Relaxed structures: Fm-3m Ag(111) on C2/c SrSiO3(10-1)

25 cells of Ag(111) on 2 of SrSiO3(10-1), with [1-10] along [010]; the film is strained by +4.7% and −1.4% in the plane and −1.1% along its normal. The learned potential PET-MAD placed the film on the substrate, for up to three pairs of terminations. DFT then relaxed up to 6 Å on each side of the interface, with the rest of the substrate held and the rest of the film rigid, and the same atoms of each slab alone.

The interface (Ag125O144Si48Sr48), relaxed in r2SCAN+rVV10:
365
Lattice="-14.2388 0 0 -7.1194 -13.0894 0 0 0 44.8" pbc="T T F"
O -18.706 -9.075 7.201
O -11.587 -9.075 7.201
O -13.34 -2.539 7.2
O -6.22 -2.539 7.2
Sr -19.761 -11.006 8.191
Sr -12.642 -11.006 8.191
Sr -12.271 -4.458 8.191
Sr -5.152 -4.458 8.191
Si -18.159 -8.253 8.417
Si -11.04 -8.253 8.417
Si -13.877 -1.709 8.416
Si -6.758 -1.709 8.416
O -16.5 -8.311 8.64
O -9.38 -8.311 8.64
O -8.417 -1.761 8.644
O -1.297 -1.761 8.644
O -13.519 -0.171 8.745
O -6.4 -0.171 8.745
O -11.391 -6.714 8.75
O -4.271 -6.714 8.75
O -14.754 -10.365 8.883
O -7.634 -10.365 8.883
O -10.158 -3.82 8.877
O -3.038 -3.82 8.877
Si -15.492 -9.172 9.625
Si -8.373 -9.172 9.625
Si -9.424 -2.628 9.624
Si -2.305 -2.628 9.624
Sr -15.905 -12.482 9.763
Sr -8.786 -12.482 9.763
O -18.759 -9.1 9.775
O -11.639 -9.1 9.775
Sr -16.134 -5.939 9.762
Sr -9.015 -5.939 9.762
O -13.276 -2.558 9.773
O -6.157 -2.558 9.773
O -18.433 -11.622 10.374
O -11.314 -11.622 10.374
O -13.6 -5.077 10.371
O -6.481 -5.077 10.371
O -14.731 -8.063 10.493
O -7.612 -8.063 10.493
O -10.189 -1.522 10.494
O -3.07 -1.522 10.494
O -16.455 -9.988 10.733
O -9.336 -9.988 10.733
O -15.58 -3.445 10.73
O -8.46 -3.445 10.73
Si -18.101 -10.137 10.887
Si -10.981 -10.137 10.887
Si -13.934 -3.593 10.885
Si -6.815 -3.593 10.885
Sr -12.579 -7.202 11.193
Sr -5.459 -7.202 11.193
Sr -12.34 -0.658 11.193
Sr -5.221 -0.658 11.193
O -14.881 -12.936 11.852
O -7.762 -12.936 11.852
O -17.157 -6.392 11.852
O -10.038 -6.392 11.852
O -18.464 -9.54 12.316
O -11.345 -9.54 12.316
O -13.573 -2.995 12.314
O -6.454 -2.995 12.314
Sr -15.957 -8.611 12.902
Sr -8.838 -8.611 12.902
Sr -8.961 -2.067 12.902
Sr -1.841 -2.067 12.902
Si -14.542 -12.214 13.227
Si -7.423 -12.214 13.227
Si -10.376 -5.669 13.227
Si -3.256 -5.669 13.227
O -20.006 -12.336 13.412
O -12.887 -12.336 13.412
O -12.031 -5.791 13.412
O -4.912 -5.791 13.412
O -14.915 -10.712 13.606
O -7.796 -10.712 13.606
O -13.779 -7.726 13.568
O -6.659 -7.726 13.568
O -10.003 -4.167 13.606
O -2.884 -4.167 13.606
O -11.139 -1.181 13.568
O -4.02 -1.181 13.568
Sr -19.578 -9.891 14.446
Sr -12.459 -9.891 14.446
O -16.857 -6.618 14.446
Si -13.047 -6.618 14.446
O -9.738 -6.618 14.446
Si -5.928 -6.618 14.446
Sr -12.459 -3.346 14.446
Sr -5.34 -3.346 14.446
Si -11.871 -0.074 14.446
O -8.061 -0.074 14.446
Si -4.751 -0.074 14.446
O -0.942 -0.074 14.446
O -18.258 -12.056 15.325
O -11.139 -12.056 15.325
O -17.122 -9.07 15.287
O -10.003 -9.07 15.287
O -13.779 -5.511 15.325
O -6.66 -5.511 15.325
O -14.915 -2.525 15.287
O -7.795 -2.525 15.287
O -12.031 -7.445 15.481
O -4.912 -7.445 15.481
O -12.887 -0.901 15.481
O -5.767 -0.901 15.481
Si -17.495 -7.567 15.665
Si -10.376 -7.567 15.665
Si -14.542 -1.023 15.665
Si -7.423 -1.023 15.665
Sr -16.08 -11.17 15.991
Sr -8.961 -11.17 15.991
Sr -15.957 -4.625 15.991
Sr -8.838 -4.625 15.991
O -13.582 -10.299 16.605
O -6.463 -10.299 16.605
O -11.336 -3.754 16.605
O -4.216 -3.754 16.605
O -17.142 -6.835 17.039
O -10.022 -6.835 17.039
O -7.776 -0.29 17.039
O -0.657 -0.29 17.039
Sr -19.517 -12.509 17.653
Sr -12.398 -12.509 17.653
Sr -12.52 -5.964 17.653
Sr -5.401 -5.964 17.653
Si -13.935 -9.567 17.979
Si -6.816 -9.567 17.979
Si -10.982 -3.022 17.979
Si -3.863 -3.022 17.979
O -15.591 -9.689 18.163
O -8.471 -9.689 18.163
O -9.327 -3.144 18.163
O -2.208 -3.144 18.163
O -17.339 -11.623 18.319
O -10.219 -11.623 18.319
O -14.699 -5.078 18.319
O -7.579 -5.078 18.319
O -13.563 -8.064 18.357
O -6.443 -8.064 18.357
O -11.355 -1.52 18.357
O -4.236 -1.52 18.357
Si -16.607 -10.516 19.198
O -13.297 -10.516 19.198
Si -9.488 -10.516 19.198
O -6.178 -10.516 19.198
Sr -16.019 -7.243 19.198
Sr -8.899 -7.243 19.198
Si -15.43 -3.971 19.198
O -11.621 -3.971 19.198
Si -8.311 -3.971 19.198
O -4.501 -3.971 19.198
Sr -8.899 -0.699 19.198
Sr -1.78 -0.699 19.198
O -20.682 -12.967 20.038
O -13.563 -12.967 20.038
O -11.355 -6.422 20.038
O -4.236 -6.422 20.038
O -17.339 -9.408 20.076
O -10.219 -9.408 20.076
O -14.699 -2.864 20.076
O -7.579 -2.864 20.076
O -15.591 -11.343 20.232
O -8.471 -11.343 20.232
O -16.446 -4.798 20.232
O -9.327 -4.798 20.232
Si -13.935 -11.465 20.417
Si -6.816 -11.465 20.417
Si -10.982 -4.92 20.417
Si -3.863 -4.92 20.417
Sr -12.518 -1.974 20.747
Sr -5.399 -1.972 20.749
Sr -12.399 -8.52 20.759
Sr -5.281 -8.519 20.755
O -14.915 -7.606 21.343
O -7.804 -7.607 21.345
O -9.993 -1.065 21.334
O -2.934 -1.034 21.284
O -13.582 -10.739 21.792
O -6.462 -10.738 21.791
O -11.333 -4.198 21.795
O -4.217 -4.196 21.791
Sr -16.128 -9.894 22.419
Sr -9.009 -9.889 22.423
Sr -15.909 -3.365 22.401
Sr -8.784 -3.346 22.425
Si -14.537 -6.959 22.749
Si -7.423 -6.953 22.747
Si -10.375 -0.415 22.736
Si -3.276 -0.404 22.705
O -12.896 -7.129 22.913
O -5.781 -7.115 22.903
O -12.018 -0.572 22.886
O -4.916 -0.561 22.899
O -18.293 -9.05 23.127
O -13.759 -2.495 23.093
O -17.163 -12.01 23.213
O -10.055 -12.005 23.196
O -11.176 -9.06 23.163
O -14.858 -5.46 23.22
O -7.754 -5.456 23.217
O -6.617 -2.516 23.15
O -2.595 -1.428 23.814
Sr -19.66 -11.179 23.912
Sr -12.551 -11.186 23.921
O -15.206 -7.944 23.908
O -8.084 -7.937 23.912
Sr -12.379 -4.638 23.915
Sr -5.25 -4.633 23.921
O -9.722 -1.416 23.892
Si -11.915 -7.928 24.02
Si -4.788 -7.921 23.995
Si -13.02 -1.378 23.968
Si -5.883 -1.377 24.006
O -14.928 -10.397 24.738
O -7.793 -10.39 24.726
O -11.155 -6.734 24.736
O -4.023 -6.732 24.709
O -2.873 -3.858 24.718
O -13.764 -0.185 24.697
O -6.656 -0.197 24.727
O -9.985 -3.84 24.794
O -12.949 -8.745 25.028
O -5.81 -8.748 25.003
O -12.009 -2.237 24.96
O -4.837 -2.189 25.005
Si -3.186 -2.334 25.103
Si -14.595 -8.888 25.162
Si -7.457 -8.883 25.156
Si -10.367 -2.327 25.154
Sr -15.862 -12.553 25.439
Sr -8.732 -12.55 25.406
Sr -16.186 -6.004 25.441
Sr -9.061 -6.007 25.441
O -2.525 -1.59 26.33
O -9.884 -1.537 26.444
O -15.209 -8.202 26.46
O -8.032 -8.203 26.47
Ag -20.122 -12.255 28.318
Ag -11.558 -12.233 28.337
Ag -18.692 -9.656 28.334
Ag -15.84 -9.7 28.303
Ag -10.158 -9.691 28.347
Ag -7.292 -9.698 28.343
Ag -11.549 -7.023 28.334
Ag -5.854 -6.995 28.331
Ag -12.987 -4.4 28.309
Ag -7.274 -4.431 28.328
Ag -4.442 -4.441 28.336
Ag -11.568 -1.783 28.324
Ag -5.861 -1.8 28.345
Ag -14.389 -12.266 28.423
Ag -17.284 -12.189 28.429
Ag -12.96 -9.675 28.359
Ag -14.369 -6.974 28.354
Ag -10.14 -4.46 28.393
Ag -15.821 -4.436 28.417
Ag -14.391 -1.791 28.367
Ag -8.655 -1.831 28.386
Ag -8.715 -12.235 28.527
Ag -17.298 -7.02 28.453
Ag -8.72 -7.019 28.482
Ag -3.035 -1.819 28.462
Ag -14.412 -8.698 30.635
Ag -11.563 -8.683 30.648
Ag -5.87 -8.681 30.633
Ag -11.562 -3.447 30.65
Ag -12.968 -0.837 30.641
Ag -18.695 -11.315 30.689
Ag -15.827 -11.296 30.68
Ag -12.985 -11.312 30.692
Ag -10.159 -11.31 30.71
Ag -7.268 -11.292 30.698
Ag -17.251 -8.728 30.665
Ag -8.714 -8.732 30.679
Ag -15.823 -6.111 30.694
Ag -12.986 -6.076 30.655
Ag -10.146 -6.095 30.7
Ag -7.278 -6.08 30.688
Ag -4.455 -6.078 30.696
Ag -14.4 -3.46 30.674
Ag -8.711 -3.466 30.669
Ag -5.86 -3.462 30.656
Ag -3.026 -3.475 30.685
Ag -10.133 -0.853 30.66
Ag -7.293 -0.866 30.672
Ag -1.584 -0.88 30.708
Ag -4.445 -0.833 30.664
Ag -18.695 -12.996 32.984
Ag -15.847 -12.996 32.984
Ag -12.999 -12.996 32.984
Ag -10.151 -12.996 32.984
Ag -7.304 -12.996 32.984
Ag -17.271 -10.379 32.984
Ag -14.423 -10.379 32.984
Ag -11.575 -10.379 32.984
Ag -8.727 -10.379 32.984
Ag -5.88 -10.379 32.984
Ag -15.847 -7.761 32.984
Ag -12.999 -7.761 32.984
Ag -10.151 -7.761 32.984
Ag -7.304 -7.761 32.984
Ag -4.456 -7.761 32.984
Ag -14.423 -5.143 32.984
Ag -11.575 -5.143 32.984
Ag -8.727 -5.143 32.984
Ag -5.88 -5.143 32.984
Ag -3.032 -5.143 32.984
Ag -12.999 -2.525 32.984
Ag -10.151 -2.525 32.984
Ag -7.304 -2.525 32.984
Ag -4.456 -2.525 32.984
Ag -1.608 -2.525 32.984
Ag -20.12 -12.053 35.29
Ag -17.272 -12.053 35.29
Ag -14.424 -12.053 35.29
Ag -11.576 -12.053 35.29
Ag -8.729 -12.053 35.29
Ag -18.696 -9.435 35.29
Ag -15.848 -9.435 35.29
Ag -13 -9.435 35.29
Ag -10.153 -9.435 35.29
Ag -7.305 -9.435 35.29
Ag -17.272 -6.817 35.29
Ag -14.424 -6.817 35.29
Ag -11.576 -6.817 35.29
Ag -8.729 -6.817 35.29
Ag -5.881 -6.817 35.29
Ag -15.848 -4.199 35.29
Ag -13 -4.199 35.29
Ag -10.153 -4.199 35.29
Ag -7.305 -4.199 35.29
Ag -4.457 -4.199 35.29
Ag -14.424 -1.581 35.29
Ag -11.576 -1.581 35.29
Ag -8.729 -1.581 35.29
Ag -5.881 -1.581 35.29
Ag -3.033 -1.581 35.29
Ag -18.699 -11.108 37.61
Ag -15.851 -11.108 37.61
Ag -13.004 -11.108 37.61
Ag -10.156 -11.108 37.61
Ag -7.308 -11.108 37.61
Ag -17.275 -8.49 37.61
Ag -14.427 -8.49 37.61
Ag -11.58 -8.49 37.61
Ag -8.732 -8.49 37.61
Ag -5.884 -8.49 37.61
Ag -15.851 -5.872 37.61
Ag -13.004 -5.872 37.61
Ag -10.156 -5.872 37.61
Ag -7.308 -5.872 37.61
Ag -4.46 -5.872 37.61
Ag -14.427 -3.255 37.61
Ag -11.58 -3.255 37.61
Ag -8.732 -3.255 37.61
Ag -5.884 -3.255 37.61
Ag -3.037 -3.255 37.61
Ag -13.004 -0.637 37.61
Ag -10.156 -0.637 37.61
Ag -7.308 -0.637 37.61
Ag -4.46 -0.637 37.61
Ag -1.613 -0.637 37.61

The strained slab of Fm-3m Ag(111) alone (Ag125), relaxed in r2SCAN+rVV10:
125
Lattice="-14.2388 0 0 -7.1194 -13.0894 0 0 0 22.4" pbc="T T F"
Ag -20.103 -12.268 6.599
Ag -17.256 -12.268 6.6
Ag -14.408 -12.268 6.6
Ag -11.56 -12.27 6.6
Ag -8.712 -12.268 6.599
Ag -18.681 -9.65 6.599
Ag -15.834 -9.651 6.599
Ag -10.138 -9.652 6.6
Ag -12.986 -9.65 6.6
Ag -7.291 -9.65 6.599
Ag -17.257 -7.032 6.6
Ag -14.409 -7.032 6.6
Ag -11.561 -7.034 6.6
Ag -8.714 -7.033 6.6
Ag -5.866 -7.032 6.6
Ag -15.832 -4.415 6.6
Ag -12.985 -4.415 6.6
Ag -10.137 -4.415 6.6
Ag -7.289 -4.415 6.6
Ag -4.442 -4.415 6.599
Ag -14.408 -1.797 6.6
Ag -11.56 -1.797 6.6
Ag -8.713 -1.797 6.6
Ag -5.865 -1.797 6.599
Ag -3.017 -1.797 6.6
Ag -18.677 -11.326 8.896
Ag -15.83 -11.325 8.897
Ag -12.982 -11.327 8.896
Ag -10.134 -11.327 8.896
Ag -7.286 -11.326 8.896
Ag -17.256 -8.708 8.896
Ag -14.408 -8.71 8.896
Ag -11.56 -8.71 8.897
Ag -8.712 -8.709 8.896
Ag -5.864 -8.709 8.896
Ag -15.83 -6.091 8.897
Ag -12.982 -6.092 8.896
Ag -10.135 -6.09 8.896
Ag -7.288 -6.091 8.896
Ag -4.44 -6.09 8.897
Ag -14.406 -3.473 8.897
Ag -11.559 -3.472 8.896
Ag -8.711 -3.473 8.897
Ag -5.863 -3.473 8.896
Ag -3.016 -3.473 8.897
Ag -12.982 -0.855 8.896
Ag -10.134 -0.855 8.896
Ag -7.287 -0.855 8.896
Ag -4.439 -0.856 8.897
Ag -1.591 -0.854 8.896
Ag -18.686 -13.006 11.204
Ag -15.838 -13.006 11.204
Ag -12.991 -13.006 11.204
Ag -10.143 -13.006 11.204
Ag -7.295 -13.006 11.204
Ag -17.262 -10.388 11.204
Ag -14.414 -10.388 11.204
Ag -11.567 -10.388 11.204
Ag -8.719 -10.388 11.204
Ag -5.871 -10.388 11.204
Ag -15.838 -7.771 11.204
Ag -12.991 -7.771 11.204
Ag -10.143 -7.771 11.204
Ag -7.295 -7.771 11.204
Ag -4.447 -7.771 11.204
Ag -14.414 -5.153 11.204
Ag -11.567 -5.153 11.204
Ag -8.719 -5.153 11.204
Ag -5.871 -5.153 11.204
Ag -3.023 -5.153 11.204
Ag -12.991 -2.535 11.204
Ag -10.143 -2.535 11.204
Ag -7.295 -2.535 11.204
Ag -4.447 -2.535 11.204
Ag -1.599 -2.535 11.204
Ag -20.111 -12.062 13.51
Ag -17.263 -12.062 13.51
Ag -14.416 -12.062 13.51
Ag -11.568 -12.062 13.51
Ag -8.72 -12.062 13.51
Ag -18.687 -9.445 13.51
Ag -15.839 -9.445 13.51
Ag -12.992 -9.445 13.51
Ag -10.144 -9.445 13.51
Ag -7.296 -9.445 13.51
Ag -17.263 -6.827 13.51
Ag -14.416 -6.827 13.51
Ag -11.568 -6.827 13.51
Ag -8.72 -6.827 13.51
Ag -5.872 -6.827 13.51
Ag -15.839 -4.209 13.51
Ag -12.992 -4.209 13.51
Ag -10.144 -4.209 13.51
Ag -7.296 -4.209 13.51
Ag -4.448 -4.209 13.51
Ag -14.416 -1.591 13.51
Ag -11.568 -1.591 13.51
Ag -8.72 -1.591 13.51
Ag -5.872 -1.591 13.51
Ag -3.025 -1.591 13.51
Ag -18.691 -11.118 15.83
Ag -15.843 -11.118 15.83
Ag -12.995 -11.118 15.83
Ag -10.147 -11.118 15.83
Ag -7.3 -11.118 15.83
Ag -17.267 -8.5 15.83
Ag -14.419 -8.5 15.83
Ag -11.571 -8.5 15.83
Ag -8.723 -8.5 15.83
Ag -5.876 -8.5 15.83
Ag -15.843 -5.882 15.83
Ag -12.995 -5.882 15.83
Ag -10.147 -5.882 15.83
Ag -7.299 -5.882 15.83
Ag -4.452 -5.882 15.83
Ag -14.419 -3.264 15.83
Ag -11.571 -3.264 15.83
Ag -8.723 -3.264 15.83
Ag -5.876 -3.264 15.83
Ag -3.028 -3.264 15.83
Ag -12.995 -0.646 15.83
Ag -10.147 -0.646 15.83
Ag -7.3 -0.646 15.83
Ag -4.452 -0.646 15.83
Ag -1.604 -0.646 15.83
